Relaxed structures: Im-3m Fe(100) on Fd-3m ZnGa2O4(100)

4 cells of Fe(100) on 1 of ZnGa2O4(100), with [010] along [011]; the film is strained by +3.1% and +3.1% in the plane and −3.4% along its normal. The learned potential PET-MAD placed the film on the substrate, for up to three pairs of terminations. DFT then relaxed up to 6 Å on each side of the interface, with the rest of the substrate held and the rest of the film rigid, and the same atoms of each slab alone.

The interface (Fe36Ga18O36Zn9), relaxed in r2SCAN+rVV10:
99
Lattice="5.8848 0 0 0 5.8848 0 0 0 44.8" pbc="T T F"
O 1.332 3.342 6.751
O 4.409 5.254 7.139
Ga 5.814 4.226 7.223
Zn 2.412 2.984 8.219
Ga 4.343 5.882 8.94
O 5.83 1.241 9.069
O 2.846 1.336 9.157
O 0.041 4.487 9.155
O 2.821 4.586 9.295
Ga 1.335 0.024 9.385
Zn 5.871 2.815 10.222
O 4.246 0.009 11.101
O 1.597 0.03 11.263
Ga 2.969 1.47 11.252
O 1.618 2.926 11.337
O 4.271 2.94 11.336
Ga 2.954 4.426 11.253
Zn 5.804 0 12.297
O 2.942 1.605 13.232
O 2.942 4.279 13.232
Ga 1.471 2.942 13.327
Ga 4.414 2.942 13.327
O 0 1.605 13.422
O 0 4.279 13.422
Zn 2.942 0 14.367
O 1.337 2.942 15.312
O 4.548 2.942 15.312
Ga 0 1.471 15.407
Ga 0 4.414 15.407
O 1.337 0 15.502
O 4.548 0 15.502
Zn 2.942 2.942 16.448
O 0 1.337 17.393
O 0 4.548 17.393
Ga 1.471 0 17.488
Ga 4.414 0 17.488
O 2.942 1.337 17.583
O 2.942 4.548 17.583
Zn 0 2.942 18.528
O 1.605 0 19.474
O 4.279 0 19.474
Ga 2.942 1.471 19.569
Ga 2.942 4.414 19.569
O 1.605 2.942 19.663
O 4.279 2.942 19.663
Zn 0 5.825 20.599
O 2.943 1.617 21.532
O 2.942 4.267 21.551
O 0 1.572 21.69
Ga 1.459 2.947 21.655
Ga 4.426 2.947 21.655
O 0.001 4.263 21.79
Zn 2.942 0.016 22.594
Ga 0 1.352 23.604
O 1.318 2.848 23.629
O 4.567 2.848 23.63
Ga 0 4.363 23.882
O 1.352 5.851 23.855
O 4.532 5.85 23.856
Zn 2.942 3.068 24.782
Ga 2.944 5.494 25.317
O 2.943 1.413 25.796
O 0 4.176 25.758
Fe 1.359 4.303 27.073
Fe 4.527 4.303 27.074
Fe 1.562 1.415 27.225
Fe 4.325 1.415 27.225
Fe 0.002 2.845 28.532
Fe 2.944 2.909 28.543
Fe 2.945 5.73 28.504
Fe 0.002 5.804 28.505
Fe 1.484 1.366 29.887
Fe 4.405 1.366 29.887
Fe 1.453 4.326 29.897
Fe 4.436 4.326 29.897
Fe 0.002 2.837 31.265
Fe 2.945 2.847 31.266
Fe 0.002 5.79 31.265
Fe 2.945 5.779 31.264
Fe 1.473 1.369 32.632
Fe 4.416 1.369 32.632
Fe 1.473 4.311 32.632
Fe 4.416 4.311 32.632
Fe 0.002 2.84 34.012
Fe 2.945 2.84 34.012
Fe 0.002 5.783 34.012
Fe 2.945 5.783 34.012
Fe 1.473 1.369 35.391
Fe 4.416 1.369 35.391
Fe 1.473 4.311 35.391
Fe 4.416 4.311 35.391
Fe 0.002 2.84 36.77
Fe 2.945 2.84 36.77
Fe 0.002 5.783 36.77
Fe 2.945 5.783 36.77
Fe 1.473 1.369 38.15
Fe 4.416 1.369 38.15
Fe 1.473 4.311 38.15
Fe 4.416 4.311 38.15

The strained slab of Im-3m Fe(100) alone (Fe36), relaxed in r2SCAN+rVV10:
36
Lattice="5.8848 0 0 0 5.8848 0 0 0 25.6" pbc="T T F"
Fe 1.475 1.339 7.369
Fe 4.417 1.339 7.369
Fe 1.475 4.282 7.369
Fe 4.417 4.282 7.369
Fe 0.004 2.81 8.643
Fe 2.946 2.81 8.643
Fe 0.004 5.753 8.643
Fe 2.946 5.753 8.643
Fe 1.475 1.339 10.051
Fe 4.417 1.339 10.051
Fe 1.475 4.282 10.051
Fe 4.417 4.282 10.051
Fe 0.004 2.81 11.426
Fe 2.946 2.81 11.426
Fe 0.004 5.753 11.426
Fe 2.946 5.753 11.426
Fe 1.475 1.339 12.8
Fe 4.417 1.339 12.8
Fe 1.475 4.282 12.8
Fe 4.417 4.282 12.8
Fe 0.004 2.81 14.179
Fe 2.946 2.81 14.179
Fe 0.004 5.753 14.179
Fe 2.946 5.753 14.179
Fe 1.475 1.339 15.559
Fe 4.417 1.339 15.559
Fe 1.475 4.282 15.559
Fe 4.417 4.282 15.559
Fe 0.004 2.81 16.938
Fe 2.946 2.81 16.938
Fe 0.004 5.753 16.938
Fe 2.946 5.753 16.938
Fe 1.475 1.339 18.318
Fe 4.417 1.339 18.318
Fe 1.475 4.282 18.318
Fe 4.417 4.282 18.318

The interface (Fe36Ga18O36Zn9), relaxed in r2SCAN+rVV10:
99
Lattice="5.8848 0 0 0 5.8848 0 0 0 44.8" pbc="T T F"
O 1.43 2.676 6.544
O 4.224 3.878 6.564
Ga 5.842 3.439 6.907
Zn 2.922 2.997 7.6
O 5.827 1.24 8.702
O 0.058 4.543 8.653
O 2.95 1.308 8.826
Ga 4.431 5.833 8.85
Ga 1.42 0.058 8.904
O 2.896 4.616 8.908
Zn 0.006 2.873 9.831
O 1.605 0.027 10.838
O 4.273 5.873 10.809
Ga 2.963 1.48 10.863
Ga 2.927 4.418 10.881
O 1.61 2.937 10.96
O 4.279 2.945 10.957
Zn 5.872 0.001 11.945
O 2.942 1.605 12.857
O 2.942 4.279 12.857
O 0 1.605 13.047
Ga 1.471 2.942 12.952
Ga 4.414 2.942 12.952
O 0 4.279 13.047
Zn 2.942 0 13.993
O 1.337 2.942 14.938
O 4.548 2.942 14.938
Ga 0 1.471 15.033
Ga 0 4.414 15.033
O 1.337 0 15.128
O 4.548 0 15.128
Zn 2.942 2.942 16.073
O 0 1.337 17.019
O 0 4.548 17.019
Ga 1.471 0 17.114
Ga 4.414 0 17.114
O 2.942 1.337 17.209
O 2.942 4.548 17.209
Zn 0 2.942 18.154
O 1.605 0 19.099
O 4.279 0 19.099
Ga 2.942 1.471 19.194
Ga 2.942 4.414 19.194
O 1.605 2.942 19.289
O 4.279 2.942 19.289
Zn 0 0 20.211
O 2.94 1.604 21.197
O 2.94 4.281 21.196
O 0.012 1.618 21.319
Ga 1.48 2.942 21.269
Ga 4.406 2.943 21.259
O 0.013 4.267 21.318
Zn 2.973 0 22.4
Ga 5.846 1.424 23.253
O 1.257 2.942 23.294
O 4.578 2.944 23.262
Ga 5.849 4.462 23.25
O 4.641 5.883 23.373
O 1.319 0.001 23.53
Zn 2.93 2.943 24.374
Ga 1.762 0.009 25.515
O 2.991 1.414 25.49
O 2.961 4.465 25.5
Fe 0.56 1.422 27.344
Fe 3.563 1.515 27.26
Fe 3.558 4.364 27.262
Fe 0.565 4.454 27.344
Fe 2.094 0 28.627
Fe 2.067 2.939 28.651
Fe 5.024 2.941 28.652
Fe 5.002 5.881 28.662
Fe 0.603 1.469 30.031
Fe 3.548 1.477 30.028
Fe 0.604 4.412 30.031
Fe 3.547 4.404 30.028
Fe 2.074 2.94 31.409
Fe 5.017 2.941 31.416
Fe 2.076 5.883 31.408
Fe 5.014 5.883 31.41
Fe 0.602 1.47 32.78
Fe 3.544 1.47 32.78
Fe 0.602 4.412 32.78
Fe 3.544 4.412 32.78
Fe 2.073 2.941 34.159
Fe 5.015 2.941 34.159
Fe 2.073 5.883 34.159
Fe 5.015 5.883 34.159
Fe 0.602 1.47 35.539
Fe 3.544 1.47 35.539
Fe 0.602 4.412 35.539
Fe 3.544 4.412 35.539
Fe 2.073 2.941 36.918
Fe 5.015 2.941 36.918
Fe 2.073 5.883 36.918
Fe 5.015 5.883 36.918
Fe 0.602 1.47 38.298
Fe 3.544 1.47 38.298
Fe 0.602 4.412 38.298
Fe 3.544 4.412 38.298
